Relaxed structures from a DFT study of Mn on Ga's site at the Ga core of the 30° Shockley partial in GaAs (F-43m)

They can include metastable forms and reference structures, such as a clean host or a free molecule. Learned potentials proposed many of the starting structures, and made any amorphous part.

The defect in the dipole's cell (As288Ga287Mn, net moment 4 μB), relaxed in r2SCAN:
576
Lattice="21.4436 -19.6645 0.9696 20.3312 19.6645 -0.8532 0 0 16.0337" pbc="T T T"
As 12.495 9.412 -0.36
Ga 28.736 10.192 -0.267
As 17.196 6.136 -0.182
Ga 26.472 6.922 -0.19
As 19.49 9.395 -0.163
As 26.432 9.375 -0.202
Ga 14.829 10.222 -0.233
Ga 21.808 10.204 -0.155
As 14.854 12.685 -0.205
As 21.912 2.85 -0.068
Ga 17.259 3.684 -0.116
Ga 24.22 3.665 -0.088
As 24.159 6.117 -0.145
Ga 19.518 6.942 -0.148
As 21.807 12.66 -0.122
Ga 17.188 13.491 -0.132
Ga 24.117 13.472 -0.148
As 24.138 15.928 -0.075
Ga 22.019 0.398 0.046
As 17.25 15.948 -0.047
Ga 19.582 16.779 -0.02
As 12.967 -0.459 0.142
Ga 15.212 0.414 0.054
Ga 26.861 -2.854 0.239
Ga 12.986 -2.921 0.288
As 29.295 -6.934 0.401
As 31.637 -3.578 0.395
Ga 10.73 -6.313 0.472
Ga 31.622 -6.061 0.495
As 10.756 -3.903 0.477
As 8.398 -7.031 0.605
Ga 6.101 -2.907 0.722
Ga 33.986 -2.789 0.861
As 6.14 -0.431 0.861
Ga 3.903 0.441 0.967
As 41.221 -0.422 1.099
Ga 38.931 0.417 1.158
As 4.222 2.883 1.203
As 34.147 -0.335 1.297
Ga 6.583 3.687 1.267
As 6.64 6.145 1.369
As 32.231 3.049 1.512
Ga 34.526 3.756 1.451
As 34.545 6.196 1.526
Ga 8.984 6.932 1.557
Ga 11.329 10.259 1.617
As 11.427 2.809 1.683
As 13.69 6.133 1.722
Ga 29.954 6.915 1.716
As 29.91 9.377 1.712
As 9.582 -0.626 1.765
Ga 13.742 3.676 1.799
As 27.641 6.109 1.804
Ga 16.018 6.949 1.806
As 16.001 9.407 1.785
As 22.964 9.384 1.845
Ga 18.328 10.215 1.839
Ga 25.276 10.192 1.809
As 25.265 12.645 1.837
As 25.388 2.85 1.916
As 18.431 2.857 1.912
Ga 20.744 3.669 1.923
Ga 27.701 3.651 1.889
As 20.682 6.122 1.864
Ga 22.998 6.931 1.858
As 18.34 12.671 1.874
Ga 20.661 13.487 1.893
As 23.208 -0.424 2.047
As 30.038 -0.388 1.985
Ga 25.506 0.398 2.01
As 20.71 15.943 1.976
Ga 23.026 16.772 1.958
As 16.274 -0.417 2.114
Ga 11.764 0.394 2.076
Ga 18.571 0.408 2.07
As 18.73 -16.784 2.207
Ga 21.044 -15.956 2.175
As 21.111 -13.501 2.249
As 21.04 -3.687 2.191
Ga 16.406 -2.87 2.217
Ga 23.351 -2.873 2.193
Ga 16.509 -12.663 2.303
Ga 23.431 -12.683 2.26
As 16.509 -10.215 2.331
As 23.454 -10.227 2.289
Ga 18.816 -9.403 2.289
Ga 25.778 -9.412 2.332
As 18.79 -6.952 2.273
As 25.77 -6.954 2.307
Ga 21.101 -6.138 2.257
As 14.114 -3.709 2.307
As 28.055 -3.67 2.286
Ga 30.379 -2.806 2.325
Ga 32.137 0.769 2.33
Ga 14.155 -6.165 2.352
Ga 28.096 -6.128 2.377
Ga 9.556 -3.016 2.409
As 30.451 -10.255 2.484
Ga 11.878 -9.455 2.469
As 11.862 -7.01 2.496
As 32.792 -6.928 2.535
Ga 7.238 -6.213 2.618
As 7.252 -3.766 2.671
Ga 7.494 0.412 2.747
Ga 35.131 -6.136 2.755
As 35.182 -3.672 2.842
Ga 37.543 -2.882 2.935
As 2.832 -0.426 2.975
Ga 0.548 0.421 3.035
As 37.781 -0.429 3.146
Ga 35.506 0.395 3.242
As 7.797 2.826 3.26
As 35.599 2.878 3.449
Ga 10.17 3.587 3.609
As 10.165 6.074 3.594
Ga 33.38 6.971 3.554
As 12.495 9.41 3.649
Mn 31.221 3.584 3.675
As 31.124 6.076 3.687
Ga 12.494 6.935 3.7
Ga 28.748 10.199 3.718
As 14.925 2.854 3.846
As 17.19 6.128 3.827
Ga 26.477 6.931 3.805
As 19.491 9.394 3.845
As 26.438 9.385 3.799
Ga 14.826 10.228 3.775
As 14.845 12.693 3.802
As 28.859 2.822 3.872
As 21.916 2.851 3.936
Ga 17.252 3.673 3.896
Ga 24.222 3.663 3.912
As 24.166 6.118 3.858
Ga 19.514 6.938 3.86
Ga 21.81 10.207 3.852
As 21.818 12.665 3.884
Ga 17.179 13.493 3.88
Ga 24.133 13.482 3.857
As 24.182 15.942 3.929
Ga 22.055 0.401 4.044
Ga 28.838 0.375 3.985
As 17.232 15.949 3.971
Ga 19.562 16.776 3.993
As 26.58 -0.457 4.06
As 19.761 -0.419 4.065
Ga 15.054 0.409 4.088
As 22.187 -16.782 4.171
Ga 17.571 -15.955 4.227
Ga 24.516 -15.952 4.184
As 17.574 -3.692 4.218
As 24.519 -3.706 4.222
Ga 19.875 -2.871 4.186
As 12.73 -0.439 4.198
As 17.644 -13.498 4.295
As 24.588 -13.497 4.268
Ga 19.954 -12.683 4.262
Ga 26.919 -12.684 4.332
As 19.967 -10.227 4.291
Ga 15.352 -9.42 4.35
Ga 22.282 -9.414 4.289
As 15.327 -6.97 4.34
As 22.262 -6.962 4.271
Ga 24.581 -6.154 4.296
Ga 17.629 -6.144 4.28
Ga 12.939 -2.889 4.3
Ga 26.834 -2.887 4.256
As 13.054 -10.255 4.436
As 26.953 -10.222 4.352
As 29.297 -6.93 4.41
As 31.652 -3.58 4.401
Ga 29.286 -9.404 4.461
Ga 10.672 -6.152 4.487
Ga 31.627 -6.065 4.502
As 10.637 -3.67 4.5
As 8.389 -7.012 4.604
Ga 6.171 -2.908 4.722
Ga 34.016 -2.816 4.842
As 6.416 -0.442 4.818
Ga 4.09 0.415 4.938
Ga 32.182 0.776 4.897
As 41.149 -0.423 5.127
As 34.309 -0.377 5.241
Ga 38.863 0.421 5.199
As 4.252 2.872 5.201
Ga 6.599 3.677 5.26
As 6.65 6.139 5.365
Ga 34.524 3.78 5.494
As 34.551 6.212 5.546
Ga 8.989 6.933 5.558
Ga 11.33 10.261 5.625
As 11.386 2.785 5.714
As 13.678 6.116 5.734
Ga 29.941 6.932 5.67
As 29.904 9.388 5.699
As 32.25 3.028 5.804
Ga 13.723 3.652 5.816
Ga 27.667 3.656 5.82
As 27.633 6.114 5.796
Ga 16.01 6.94 5.814
As 15.997 9.4 5.789
Ga 18.326 10.21 5.845
Ga 25.274 10.188 5.812
As 25.259 12.639 5.849
As 30.205 -0.337 5.933
As 25.366 2.847 5.929
As 18.436 2.857 5.917
Ga 20.748 3.669 5.929
As 20.683 6.122 5.87
Ga 22.998 6.929 5.859
As 22.963 9.382 5.851
As 18.342 12.667 5.877
Ga 20.664 13.486 5.895
Ga 18.59 0.408 6.043
As 20.717 15.942 5.972
Ga 23.034 16.778 5.95
As 16.299 -0.422 6.061
As 23.179 -0.428 6.08
Ga 25.466 0.396 6.053
As 18.716 -16.781 6.214
Ga 21.034 -15.953 6.183
As 21.035 -3.689 6.206
Ga 16.408 -2.875 6.21
Ga 23.345 -2.877 6.206
As 21.106 -13.498 6.259
Ga 16.518 -12.658 6.32
Ga 23.426 -12.676 6.271
As 16.51 -10.212 6.349
As 23.454 -10.22 6.298
Ga 18.816 -9.402 6.302
Ga 25.78 -9.405 6.344
As 18.787 -6.951 6.288
As 25.777 -6.947 6.316
Ga 14.159 -6.168 6.345
Ga 21.098 -6.14 6.27
As 14.117 -3.714 6.285
As 28.076 -3.654 6.292
Ga 30.403 -2.77 6.32
Ga 11.624 0.383 6.272
Ga 11.877 -9.459 6.436
As 11.865 -7.015 6.435
Ga 28.106 -6.116 6.387
As 30.453 -10.255 6.49
As 32.789 -6.926 6.546
Ga 7.231 -6.225 6.631
Ga 9.523 -3.014 6.624
As 7.226 -3.783 6.714
Ga 35.126 -6.128 6.768
As 35.168 -3.662 6.865
As 2.87 -0.419 6.913
Ga 7.351 0.432 6.947
Ga 37.524 -2.869 6.952
Ga 0.58 0.421 6.99
As 37.681 -0.408 7.188
As 9.516 -0.619 7.254
Ga 35.38 0.462 7.314
As 7.76 2.852 7.287
As 35.615 2.91 7.483
Ga 10.149 3.605 7.631
As 10.157 6.085 7.605
Ga 33.376 6.995 7.57
As 31.068 6.199 7.697
Ga 12.49 6.938 7.708
As 12.495 9.412 7.656
Ga 28.733 10.196 7.714
Ga 31.049 3.761 7.77
As 17.196 6.136 7.834
Ga 26.469 6.923 7.805
As 26.431 9.375 7.805
Ga 14.829 10.225 7.78
As 14.852 12.689 7.804
Ga 28.988 0.446 7.917
As 21.907 2.849 7.949
As 14.947 2.853 7.853
As 28.793 2.886 7.856
Ga 17.259 3.684 7.9
Ga 24.212 3.665 7.924
As 24.157 6.117 7.865
Ga 19.518 6.942 7.866
As 19.49 9.396 7.853
Ga 21.808 10.205 7.859
As 21.806 12.66 7.894
Ga 17.186 13.493 7.882
Ga 24.117 13.472 7.865
As 24.138 15.927 7.94
As 26.69 -0.409 8.038
As 17.248 15.949 7.965
Ga 19.581 16.779 7.994
As 19.717 -0.417 8.085
Ga 15.212 0.414 8.071
Ga 22.018 0.397 8.067
As 22.195 -16.783 8.167
Ga 17.594 -15.953 8.246
Ga 24.524 -15.956 8.18
As 17.558 -3.686 8.229
As 24.538 -3.685 8.228
Ga 19.862 -2.868 8.196
As 12.968 -0.459 8.159
As 17.649 -13.497 8.31
As 24.592 -13.5 8.267
Ga 19.958 -12.679 8.275
Ga 26.925 -12.695 8.334
As 19.973 -10.224 8.301
Ga 22.288 -9.408 8.3
As 22.272 -6.953 8.28
Ga 17.618 -6.139 8.29
Ga 24.592 -6.139 8.303
Ga 12.986 -2.921 8.304
Ga 26.857 -2.855 8.256
As 13.03 -10.22 8.447
As 26.954 -10.23 8.358
Ga 15.339 -9.411 8.361
As 15.312 -6.96 8.353
As 29.295 -6.934 8.42
As 31.641 -3.578 8.412
Ga 29.286 -9.408 8.468
Ga 10.73 -6.313 8.484
Ga 31.622 -6.061 8.511
As 10.757 -3.902 8.492
As 8.397 -7.029 8.604
Ga 6.101 -2.906 8.735
Ga 33.998 -2.798 8.874
As 6.14 -0.431 8.876
Ga 3.902 0.44 8.983
As 41.214 -0.422 9.11
Ga 38.922 0.415 9.167
As 4.224 2.883 9.218
As 34.158 -0.357 9.289
Ga 6.584 3.686 9.283
As 6.64 6.144 9.386
Ga 34.492 3.754 9.519
As 34.531 6.193 9.554
Ga 8.984 6.932 9.574
Ga 11.329 10.259 9.634
As 11.427 2.809 9.7
As 32.198 2.99 9.723
As 13.69 6.134 9.738
Ga 29.902 7.01 9.699
As 29.89 9.444 9.715
As 9.582 -0.626 9.78
Ga 13.743 3.677 9.815
As 27.621 6.134 9.813
Ga 16.018 6.952 9.822
As 16 9.41 9.8
Ga 25.276 10.194 9.819
As 25.265 12.646 9.85
As 18.429 2.859 9.929
As 25.372 2.855 9.936
Ga 20.741 3.671 9.94
Ga 27.667 3.678 9.881
As 20.681 6.124 9.879
Ga 22.997 6.933 9.87
As 22.964 9.386 9.859
Ga 18.328 10.216 9.855
As 18.339 12.673 9.889
Ga 20.661 13.486 9.909
As 30.033 -0.408 9.972
Ga 25.514 0.403 10.031
As 20.709 15.943 9.991
Ga 23.027 16.771 9.974
As 16.274 -0.415 10.132
As 23.214 -0.421 10.068
Ga 11.764 0.395 10.091
Ga 18.572 0.41 10.089
As 18.74 -16.788 10.223
Ga 21.051 -15.957 10.19
As 21.041 -3.685 10.208
Ga 16.407 -2.867 10.235
Ga 23.353 -2.871 10.211
As 21.113 -13.502 10.267
Ga 16.504 -12.668 10.327
Ga 23.432 -12.684 10.278
As 23.453 -10.228 10.306
Ga 18.814 -9.405 10.307
As 18.79 -6.952 10.291
As 25.768 -6.957 10.324
Ga 21.101 -6.138 10.275
As 14.115 -3.704 10.324
As 28.049 -3.678 10.303
Ga 30.369 -2.818 10.339
As 16.505 -10.218 10.351
Ga 25.777 -9.413 10.35
Ga 14.156 -6.158 10.369
Ga 28.092 -6.133 10.396
Ga 9.557 -3.015 10.423
Ga 32.163 0.643 10.393
As 30.451 -10.256 10.501
Ga 11.878 -9.441 10.483
As 11.862 -6.998 10.512
As 32.793 -6.929 10.552
Ga 7.238 -6.213 10.624
As 7.252 -3.766 10.682
Ga 35.134 -6.143 10.771
Ga 7.494 0.41 10.764
As 35.188 -3.685 10.856
Ga 37.545 -2.886 10.951
As 2.83 -0.428 10.99
Ga 0.544 0.419 11.049
As 37.787 -0.433 11.159
Ga 35.506 0.374 11.255
As 7.797 2.824 11.277
As 35.628 2.861 11.466
Ga 10.17 3.587 11.626
As 10.165 6.073 11.611
Ga 33.379 6.992 11.576
Ga 31.082 3.856 11.703
As 31.05 6.268 11.698
Ga 12.494 6.935 11.717
As 12.495 9.41 11.666
Ga 28.733 10.23 11.738
As 17.191 6.13 11.843
Ga 26.464 6.946 11.822
As 26.433 9.397 11.817
Ga 14.827 10.227 11.794
As 14.845 12.691 11.822
As 14.925 2.856 11.863
As 28.84 2.865 11.867
Ga 17.251 3.675 11.913
Ga 24.212 3.67 11.932
As 24.158 6.124 11.875
Ga 19.515 6.94 11.877
As 19.492 9.396 11.861
Ga 21.812 10.207 11.869
As 21.819 12.665 11.901
Ga 17.179 13.492 11.898
Ga 24.135 13.48 11.874
As 24.182 15.941 11.946
Ga 28.911 0.385 12.001
As 21.911 2.853 11.955
As 17.232 15.947 11.989
Ga 19.562 16.774 12.011
As 19.765 -0.417 12.083
As 26.626 -0.421 12.078
Ga 15.054 0.412 12.105
Ga 22.06 0.403 12.064
As 22.194 -16.785 12.185
Ga 17.587 -15.96 12.241
Ga 24.521 -15.954 12.199
As 17.576 -3.689 12.235
As 24.53 -3.691 12.238
Ga 19.878 -2.868 12.203
As 12.73 -0.435 12.215
As 17.647 -13.502 12.312
As 24.59 -13.499 12.285
Ga 19.956 -12.682 12.279
Ga 26.921 -12.684 12.349
As 19.969 -10.225 12.308
Ga 22.285 -9.41 12.306
As 22.266 -6.955 12.288
Ga 17.631 -6.141 12.297
Ga 24.587 -6.144 12.313
Ga 12.939 -2.885 12.317
Ga 26.847 -2.864 12.272
As 26.954 -10.223 12.368
Ga 15.351 -9.412 12.367
As 15.328 -6.963 12.357
As 29.299 -6.931 12.426
As 31.658 -3.579 12.416
As 13.052 -10.238 12.454
Ga 29.287 -9.404 12.477
Ga 10.672 -6.144 12.504
Ga 31.629 -6.062 12.517
As 10.637 -3.664 12.517
As 8.383 -6.99 12.622
Ga 6.172 -2.913 12.739
As 6.416 -0.446 12.834
Ga 34.039 -2.839 12.868
Ga 32.251 0.638 12.872
Ga 4.089 0.412 12.954
As 41.151 -0.425 13.145
Ga 38.864 0.417 13.217
As 4.252 2.87 13.219
As 34.381 -0.426 13.289
Ga 6.599 3.676 13.278
As 6.65 6.138 13.382
Ga 34.519 3.759 13.485
As 32.24 2.97 13.615
As 34.541 6.197 13.554
Ga 8.989 6.932 13.575
Ga 11.329 10.261 13.642
As 11.385 2.786 13.732
Ga 29.9 7.017 13.724
As 29.89 9.448 13.73
Ga 13.722 3.652 13.833
As 13.678 6.117 13.752
As 27.619 6.137 13.819
Ga 16.01 6.94 13.832
As 15.998 9.4 13.808
Ga 25.275 10.189 13.837
As 18.436 2.859 13.935
As 25.369 2.855 13.941
Ga 20.747 3.671 13.949
Ga 27.663 3.681 13.852
As 20.684 6.124 13.889
Ga 22.999 6.931 13.882
As 22.964 9.384 13.871
Ga 18.327 10.21 13.863
As 25.259 12.64 13.869
As 18.343 12.667 13.895
Ga 20.665 13.485 13.913
As 30.241 -0.349 13.971
As 20.717 15.942 13.991
Ga 23.034 16.777 13.968
As 16.299 -0.42 14.077
As 23.193 -0.422 14.096
Ga 18.59 0.409 14.059
Ga 25.485 0.403 14.071
As 18.734 -16.786 14.225
Ga 21.046 -15.955 14.198
As 21.039 -3.686 14.223
Ga 16.409 -2.872 14.227
Ga 23.35 -2.872 14.223
As 21.11 -13.499 14.275
Ga 16.511 -12.665 14.331
Ga 23.428 -12.676 14.287
As 23.454 -10.22 14.314
Ga 18.815 -9.403 14.318
As 18.788 -6.951 14.305
As 25.776 -6.947 14.332
Ga 21.1 -6.138 14.287
As 14.118 -3.709 14.302
As 28.073 -3.658 14.307
Ga 30.397 -2.78 14.334
Ga 11.623 0.383 14.289
As 16.507 -10.216 14.363
Ga 25.78 -9.405 14.36
Ga 14.161 -6.162 14.362
Ga 28.104 -6.119 14.401
As 30.453 -10.256 14.507
Ga 11.879 -9.445 14.458
As 11.866 -7.004 14.453
As 32.789 -6.926 14.564
Ga 9.523 -3.014 14.643
Ga 7.232 -6.227 14.66
As 7.226 -3.784 14.736
Ga 35.128 -6.137 14.795
As 35.171 -3.676 14.898
As 2.87 -0.419 14.931
Ga 37.525 -2.873 14.974
Ga 0.58 0.421 15.008
Ga 7.35 0.431 14.965
As 37.701 -0.414 15.22
As 9.515 -0.619 15.273
As 7.759 2.851 15.305
Ga 35.404 0.453 15.352
As 35.637 2.906 15.462
Ga 10.148 3.605 15.649
Ga 31.066 3.745 15.597
As 10.156 6.085 15.623
Ga 33.378 6.991 15.579
As 31.073 6.188 15.678
Ga 12.49 6.938 15.726
Ga 29.009 0.449 15.94
As 14.946 2.853 15.87
As 28.81 2.889 15.861
As 19.718 -0.416 16.099
As 26.706 -0.407 16.058
As 22.195 -16.784 16.188
Ga 17.607 -15.953 16.246
Ga 24.524 -15.956 16.199
As 17.559 -3.686 16.245
As 24.541 -3.683 16.245
Ga 19.863 -2.867 16.212
As 17.651 -13.497 16.32
As 24.592 -13.501 16.284
Ga 19.958 -12.678 16.288
As 19.974 -10.223 16.316
Ga 22.289 -9.407 16.316
As 22.274 -6.952 16.296
Ga 17.618 -6.139 16.306
Ga 24.594 -6.137 16.32
Ga 26.925 -12.695 16.35
As 26.954 -10.23 16.374
Ga 15.339 -9.412 16.375
As 15.312 -6.96 16.368
As 13.031 -10.223 16.461
Ga 29.286 -9.408 16.484
